Relaxed structures: Fm-3m Rb2O(111) on P3221 SiO2(10-11)

5 cells of Rb2O(111) on 3 of SiO2(10-11), with [10-1] along [1-210]; the film is strained by +2.8% and −0.1% in the plane and −1.6% along its normal. The learned potential PET-MAD placed the film on the substrate, for up to three pairs of terminations. DFT then relaxed up to 6 Å on each side of the interface, with the rest of the substrate held and the rest of the film rigid, and the same atoms of each slab alone.

The interface (133 O, 50 Rb and 54 Si atoms), relaxed in r2SCAN+rVV10:
237
Lattice="4.874 0 0 -2.437 20.5212 0 0 0 53.76" pbc="T T F"
O 4.256 2.595 6.61
O 1.819 9.436 6.61
O -0.618 16.276 6.61
Si 3.633 3.105 7.904
Si 1.196 9.945 7.904
Si -1.241 16.786 7.904
O 3.651 4.836 8.103
O 1.214 11.677 8.103
O -1.223 18.517 8.103
O 2.072 2.795 8.291
O -0.365 9.635 8.291
O 2.072 16.476 8.291
Si 3.029 5.871 9.066
Si 0.592 12.712 9.066
Si -1.845 19.552 9.066
O 1.151 0.482 9.162
O 3.588 7.322 9.162
O 1.151 14.162 9.162
O 4.458 2.668 9.299
O 2.021 9.509 9.299
O -0.416 16.349 9.299
Si 1.095 2.146 9.353
Si 3.532 8.986 9.353
Si 1.095 15.826 9.353
O 1.733 5.514 9.908
O -0.704 12.354 9.908
O 1.733 19.195 9.908
O 1.631 2.411 10.86
O -0.806 9.251 10.86
O 1.631 16.092 10.86
Si 1.123 5.906 11.382
Si -1.314 12.747 11.382
Si 1.123 19.587 11.382
O 3.544 0.659 11.485
O -0.387 5.304 11.477
O 1.107 7.499 11.485
O 2.05 12.145 11.477
O -1.33 14.34 11.485
O -0.387 18.985 11.477
Si 2.595 1.862 12.011
Si 0.158 8.702 12.011
Si 2.595 15.543 12.011
O 2.075 5.252 12.498
O -0.362 12.092 12.498
O 2.075 18.933 12.498
O 3.544 3.045 12.557
O 1.107 9.886 12.557
O -1.33 16.726 12.557
Si 3.569 4.657 12.683
Si 1.132 11.497 12.683
Si -1.305 18.338 12.683
O 1.675 1.264 13.193
O -0.762 8.105 13.193
O 1.675 14.945 13.193
O 4.112 5.041 14.152
O 1.675 11.881 14.152
O -0.762 18.721 14.152
Si 1.132 1.648 14.661
Si 3.569 8.488 14.661
Si 1.132 15.329 14.661
O 1.107 3.26 14.788
O 3.544 10.1 14.788
O 1.107 16.941 14.788
O 4.529 1.033 14.856
O 2.092 7.874 14.856
O -0.345 14.714 14.856
Si 0.173 4.455 15.333
Si 2.61 11.295 15.333
Si 0.173 18.136 15.333
O 2.092 1.036 15.81
O -0.345 7.877 15.81
O 2.092 14.717 15.81
O 1.107 5.65 15.878
O -1.33 12.49 15.878
O 1.107 19.331 15.878
Si 3.569 0.421 16.005
Si 1.132 7.262 16.005
Si -1.305 14.102 16.005
O 4.112 3.869 16.515
O 1.675 10.709 16.515
O -0.762 17.55 16.515
O 4.112 0.805 17.473
O 1.675 7.645 17.473
O -0.762 14.486 17.473
Si 3.569 4.253 17.983
Si 1.132 11.093 17.983
Si -1.305 17.933 17.983
O 3.544 5.864 18.11
O 1.107 12.705 18.11
O -1.33 19.545 18.11
O 2.092 3.638 18.178
O -0.345 10.478 18.178
O 2.092 17.319 18.178
Si 0.173 0.219 18.655
Si 2.61 7.06 18.655
Si 0.173 13.9 18.655
O -0.345 3.641 19.131
O 2.092 10.481 19.131
O -0.345 17.322 19.131
O 1.107 1.414 19.2
O 3.544 8.255 19.2
O 1.107 15.095 19.2
Si 1.132 3.026 19.326
Si 3.569 9.866 19.326
Si 1.132 16.707 19.326
O 1.675 6.474 19.836
O -0.762 13.314 19.836
O 1.675 20.154 19.836
O 1.675 3.41 20.795
O -0.762 10.25 20.795
O 1.675 17.091 20.795
Si 0.998 6.883 21.227
Si -1.393 13.735 21.247
Si 3.528 0.057 21.275
O -0.519 6.304 21.291
O 1.962 13.162 21.342
O -0.441 20.05 21.391
O 3.569 1.651 21.472
O 1.053 8.456 21.505
O -1.324 15.321 21.451
Si 2.598 2.841 21.988
Si 0.133 9.696 22.017
Si 2.637 16.559 21.984
O 3.575 4.055 22.412
O 1.152 10.886 22.417
O -1.237 17.768 22.359
Si 3.555 5.639 22.537
O 1.897 6.181 22.581
Si 1.169 12.473 22.578
O -0.485 13.047 22.623
Si -1.232 19.342 22.615
O 2.003 19.952 22.695
O 1.655 2.378 23.201
O -0.799 9.271 23.252
O 1.821 16.106 23.288
O -0.531 6.089 23.871
O 1.972 12.889 23.917
O -0.42 19.698 23.965
Si 1.05 6.015 24.237
Si -1.318 12.859 24.282
Si 1.156 19.722 24.369
Si 1.252 2.957 24.683
O 1.571 4.573 24.652
O -0.764 11.433 24.723
O 1.8 18.309 24.735
Si -1.103 9.822 24.776
Si 1.533 16.687 24.802
O -0.31 2.764 24.957
O 1.554 7.215 25.08
O -0.014 16.48 25.115
O 2.231 9.666 25.157
O -0.829 14.046 25.154
O 3.931 0.326 25.403
O 2.153 2.242 25.778
O -0.174 9.063 25.817
O 2.482 16.003 25.886
Si 3.728 1.856 26.076
Si 1.378 8.567 26.068
Si -0.849 15.438 26.089
O 1.731 8.295 27.535
O -0.347 15.225 27.528
O 4.114 1.984 27.558
Rb 1.283 3.349 28.898
Rb -0.815 8.319 28.984
Rb 2.295 16.15 29.055
Rb 0.25 12.806 29.354
Rb 3.566 0.082 29.566
O 1.19 1.376 30.729
O 3.657 5.547 30.695
O 0.354 10.104 30.658
O 2.723 13.899 30.688
O 1.086 17.98 30.804
Rb 1.203 6.77 31.068
Rb 2.82 11.131 31.306
Rb -1.37 19.113 31.439
Rb 3.549 2.93 31.483
Rb 0.445 15.351 31.592
Rb 0.637 9.686 33.326
Rb 0.953 1.476 33.425
Rb 3.393 5.699 33.423
Rb 3.12 13.776 33.411
Rb 0.96 17.997 33.523
O 3.285 2.908 34.434
O 0.848 7.012 34.434
O 3.285 11.116 34.434
O 0.848 15.22 34.434
O -1.589 19.324 34.434
Rb 3.285 0.171 35.385
Rb 0.848 4.275 35.385
Rb 3.285 8.38 35.385
Rb 0.848 12.484 35.385
Rb -1.589 16.588 35.385
Rb 3.285 2.908 37.29
Rb 0.848 7.012 37.29
Rb 3.285 11.117 37.29
Rb 0.848 15.221 37.29
Rb -1.589 19.325 37.29
O 3.285 0.171 38.243
O 0.848 4.276 38.243
O 3.285 8.38 38.243
O 0.848 12.484 38.243
O -1.589 16.588 38.243
Rb 0.848 1.539 39.193
Rb 3.285 5.644 39.193
Rb 0.848 9.748 39.193
Rb -1.589 13.852 39.193
Rb 0.848 17.956 39.193
Rb 3.285 0.172 41.098
Rb 0.848 4.276 41.098
Rb 3.285 8.38 41.098
Rb 0.848 12.485 41.098
Rb -1.589 16.589 41.098
O 0.848 1.539 42.051
O 3.285 5.644 42.051
O 0.848 9.748 42.051
O -1.589 13.852 42.051
O 0.848 17.956 42.051
Rb 3.285 2.928 43
Rb 0.848 7.032 43
Rb 3.285 11.137 43
Rb 0.848 15.241 43
Rb -1.589 19.345 43
Rb 0.853 1.6 44.937
Rb 3.29 5.704 44.937
Rb 0.853 9.809 44.937
Rb -1.584 13.913 44.937
Rb 0.853 18.017 44.937
O 3.284 2.956 45.865
O 0.847 7.06 45.865
O 3.284 11.164 45.865
O 0.847 15.268 45.865
O -1.59 19.373 45.865
Rb 3.287 0.264 47.01
Rb 0.85 4.368 47.01
Rb 3.287 8.472 47.01
Rb 0.85 12.577 47.01
Rb -1.587 16.681 47.01

The strained slab of Fm-3m Rb2O(111) alone (25 O and 50 Rb atoms), relaxed in r2SCAN+rVV10:
75
Lattice="4.874 0 0 -2.437 20.5212 0 0 0 30.72" pbc="T T F"
Rb 3.303 0.082 6.684
Rb 0.881 4.184 6.684
Rb 3.309 8.289 6.683
Rb 0.856 12.394 6.685
Rb -1.579 16.493 6.682
O 0.873 1.495 7.758
O 3.302 5.6 7.759
O 0.851 9.704 7.759
O -1.584 13.808 7.759
O 0.861 17.91 7.759
Rb 3.31 2.859 8.686
Rb 0.863 6.963 8.685
Rb 3.29 11.067 8.685
Rb 0.857 15.173 8.688
Rb -1.575 19.272 8.683
Rb 0.869 1.528 10.607
Rb 3.299 5.635 10.609
Rb 0.858 9.738 10.609
Rb -1.577 13.841 10.608
Rb 0.862 17.948 10.609
O 3.299 2.916 11.556
O 0.862 7.02 11.556
O 3.299 11.124 11.556
O 0.862 15.228 11.556
O -1.575 19.333 11.556
Rb 3.299 0.179 12.507
Rb 0.862 4.284 12.507
Rb 3.299 8.388 12.507
Rb 0.862 12.492 12.507
Rb -1.575 16.596 12.507
Rb 3.299 2.916 14.412
Rb 0.862 7.02 14.412
Rb 3.299 11.125 14.412
Rb 0.862 15.229 14.412
Rb -1.575 19.333 14.412
O 3.299 0.179 15.364
O 0.862 4.284 15.364
O 3.299 8.388 15.364
O 0.862 12.492 15.364
O -1.575 16.596 15.364
Rb 0.862 1.547 16.315
Rb 3.299 5.652 16.315
Rb 0.862 9.756 16.315
Rb -1.575 13.86 16.315
Rb 0.862 17.964 16.315
Rb 3.299 0.18 18.22
Rb 0.862 4.284 18.22
Rb 3.299 8.388 18.22
Rb 0.862 12.493 18.22
Rb -1.575 16.597 18.22
O 0.862 1.548 19.173
O 3.299 5.652 19.173
O 0.862 9.756 19.173
O -1.575 13.86 19.173
O 0.862 17.965 19.173
Rb 3.3 2.936 20.122
Rb 0.863 7.041 20.122
Rb 3.3 11.145 20.122
Rb 0.863 15.249 20.122
Rb -1.574 19.353 20.122
Rb 0.868 1.608 22.059
Rb 3.305 5.712 22.059
Rb 0.868 9.817 22.059
Rb -1.569 13.921 22.059
Rb 0.868 18.025 22.059
O 3.299 2.964 22.987
O 0.862 7.068 22.987
O 3.299 11.172 22.987
O 0.862 15.276 22.987
O -1.575 19.381 22.987
Rb 3.302 0.272 24.132
Rb 0.865 4.376 24.132
Rb 3.302 8.481 24.132
Rb 0.865 12.585 24.132
Rb -1.572 16.689 24.132

The interface (133 O, 50 Rb and 54 Si atoms), relaxed in r2SCAN+rVV10:
237
Lattice="4.874 0 0 -2.437 20.5212 0 0 0 51.84" pbc="T T F"
O 3.217 0.142 6.643
O 0.78 6.982 6.643
O 3.217 13.823 6.643
O 3.18 5.485 6.79
O 0.743 12.325 6.79
O -1.694 19.166 6.79
Si 2.142 6.693 7.253
Si -0.295 13.533 7.253
Si 2.142 20.373 7.253
O 1.702 3.316 7.375
O -0.735 10.157 7.375
O 1.702 16.997 7.375
Si 2.88 4.304 7.833
Si 0.443 11.144 7.833
Si -1.994 17.985 7.833
O 0.51 1.047 7.987
O 2.947 7.887 7.987
O 0.51 14.727 7.987
Si 0.67 2.579 8.38
O 4.133 3.442 8.397
Si 3.107 9.419 8.38
O 1.696 10.282 8.397
Si 0.67 16.259 8.38
O -0.741 17.123 8.397
O 1.983 5.482 8.832
O -0.454 12.323 8.832
O 1.983 19.163 8.832
O 1.455 2.608 9.829
O -0.982 9.449 9.829
O 1.455 16.289 9.829
O 3.413 0.697 10.201
Si 1.172 5.924 10.222
O 0.976 7.538 10.201
Si -1.265 12.764 10.222
O -1.461 14.378 10.201
Si 1.172 19.605 10.222
O -0.284 5.261 10.423
O 2.153 12.101 10.423
O -0.284 18.941 10.423
Si 2.519 1.904 10.84
Si 0.082 8.745 10.84
Si 2.519 15.585 10.84
O 3.544 3.045 11.419
O 2.13 5.372 11.398
O 1.107 9.886 11.419
O -0.307 12.213 11.398
O -1.33 16.726 11.419
O 2.13 19.053 11.398
Si 3.569 4.657 11.545
Si 1.132 11.497 11.545
Si -1.305 18.338 11.545
O 1.675 1.264 12.055
O -0.762 8.105 12.055
O 1.675 14.945 12.055
O 4.112 5.041 13.014
O 1.675 11.881 13.014
O -0.762 18.721 13.014
Si 1.132 1.648 13.524
Si 3.569 8.488 13.524
Si 1.132 15.329 13.524
O 4.529 1.033 13.719
O 1.107 3.26 13.65
O 2.092 7.874 13.719
O 3.544 10.1 13.65
O -0.345 14.714 13.719
O 1.107 16.941 13.65
Si 0.173 4.455 14.195
Si 2.61 11.295 14.195
Si 0.173 18.136 14.195
O 2.092 1.036 14.672
O 1.107 5.65 14.74
O -0.345 7.877 14.672
O -1.33 12.49 14.74
O 2.092 14.717 14.672
O 1.107 19.331 14.74
Si 3.569 0.421 14.867
Si 1.132 7.262 14.867
Si -1.305 14.102 14.867
O 4.112 3.869 15.377
O 1.675 10.709 15.377
O -0.762 17.55 15.377
O 4.112 0.805 16.335
O 1.675 7.645 16.335
O -0.762 14.486 16.335
Si 3.569 4.253 16.845
Si 1.132 11.093 16.845
Si -1.305 17.933 16.845
O 2.092 3.638 17.04
O 3.544 5.864 16.972
O -0.345 10.478 17.04
O 1.107 12.705 16.972
O 2.092 17.319 17.04
O -1.33 19.545 16.972
Si 0.173 0.219 17.517
Si 2.61 7.06 17.517
Si 0.173 13.9 17.517
O -0.345 3.641 17.993
O 2.092 10.481 17.993
O -0.345 17.322 17.993
O 1.107 1.414 18.062
O 3.544 8.255 18.062
O 1.107 15.095 18.062
Si 1.132 3.026 18.188
Si 3.569 9.866 18.188
Si 1.132 16.707 18.188
O 1.675 6.474 18.698
O -0.762 13.314 18.698
O 1.675 20.154 18.698
O 1.675 3.41 19.657
O -0.762 10.25 19.657
O 1.675 17.091 19.657
Si 1.11 6.764 20.165
Si -1.335 13.602 20.203
Si 1.205 20.489 20.193
O -0.285 5.944 20.306
O -1.432 15.225 20.32
O 3.455 1.571 20.386
O 0.903 8.332 20.384
O -0.211 19.742 20.356
O 2.122 12.862 20.48
Si 2.463 2.74 20.894
Si -0.02 9.564 20.901
Si 2.532 16.429 20.89
O 2.145 6.214 21.296
O -0.325 12.998 21.284
O 2.256 19.971 21.32
Si 3.581 5.526 21.483
O 0.936 10.678 21.527
O -1.402 17.641 21.507
Si -1.193 19.226 21.516
O 3.355 3.922 21.588
Si 1.086 12.32 21.631
O 1.355 2.063 21.875
O 3.735 8.872 21.875
O 1.52 15.859 21.978
O -0.522 6.036 22.889
O -0.41 19.729 22.933
O 1.456 12.627 23.139
O 4.005 1.403 23.293
Si 0.587 2.168 23.311
O 1.546 8.194 23.319
Si 2.971 9.066 23.311
Si 0.989 15.869 23.52
O -0.473 15.224 23.554
O 0.567 3.721 23.679
O 2.919 10.579 23.698
Si 2.812 0.469 23.873
Si 0.309 7.319 23.859
O 0.893 17.493 23.864
O 1.562 1.375 24.344
O -0.915 8.234 24.34
Si -0.283 4.905 24.38
Si 2.253 11.955 24.429
Si -0.064 18.566 24.526
O 2.015 15.228 24.553
O -1.413 13.015 24.66
O 0.684 6.15 24.905
Si -1.3 14.673 24.947
O 0.84 19.916 24.969
O 3.288 4.515 25.069
O -1.35 18.325 25.312
O 1.485 11.477 25.702
Rb 1.661 16.595 27.144
Rb 1.47 9.107 27.179
Rb -0.616 12.364 27.294
Rb -1.577 20.432 27.333
Rb 3.521 4.207 27.767
O 3.651 1.517 28.847
O -0.897 9.838 28.789
O 1.238 5.481 28.936
O -1.472 18.138 28.923
O 1.384 14.042 28.977
Rb -1.046 15.315 29.338
Rb 3.803 7.118 29.422
Rb 1.199 2.756 29.614
Rb 1.554 11.359 29.627
Rb 1.014 19.343 29.61
Rb -1.042 9.825 31.539
Rb 3.696 1.606 31.611
Rb 1.307 5.724 31.571
Rb 1.299 14.046 31.621
Rb -1.269 18.003 31.59
O 1.286 3.019 32.577
O 3.723 7.123 32.577
O 1.286 11.227 32.577
O -1.151 15.331 32.577
O 1.286 19.436 32.577
Rb 1.286 0.282 33.528
Rb 3.723 4.387 33.528
Rb 1.286 8.491 33.528
Rb -1.151 12.595 33.528
Rb 1.286 16.699 33.528
Rb 1.286 3.019 35.433
Rb 3.723 7.123 35.433
Rb 1.286 11.228 35.433
Rb -1.151 15.332 35.433
Rb 1.286 19.436 35.433
O 1.286 0.282 36.386
O 3.723 4.387 36.386
O 1.286 8.491 36.386
O -1.151 12.595 36.386
O 1.286 16.699 36.386
Rb 3.723 1.65 37.336
Rb 1.286 5.755 37.336
Rb -1.151 9.859 37.336
Rb 1.286 13.963 37.336
Rb -1.151 18.067 37.336
Rb 1.286 0.283 39.241
Rb 3.723 4.387 39.241
Rb 1.286 8.492 39.241
Rb -1.151 12.596 39.241
Rb 1.286 16.7 39.241
O 3.723 1.651 40.194
O 1.286 5.755 40.194
O -1.151 9.859 40.194
O 1.286 13.963 40.194
O -1.151 18.068 40.194
Rb 1.287 3.039 41.142
Rb 3.724 7.144 41.142
Rb 1.287 11.248 41.142
Rb -1.15 15.352 41.142
Rb 1.287 19.456 41.142
Rb 3.729 1.711 43.08
Rb 1.292 5.816 43.08
Rb -1.145 9.92 43.08
Rb 1.292 14.024 43.08
Rb -1.145 18.128 43.08
O 1.286 3.067 44.008
O 3.723 7.171 44.008
O 1.286 11.275 44.008
O -1.151 15.379 44.008
O 1.286 19.484 44.008
Rb 1.289 0.375 45.153
Rb 3.726 4.479 45.153
Rb 1.289 8.584 45.153
Rb -1.148 12.688 45.153
Rb 1.289 16.792 45.153
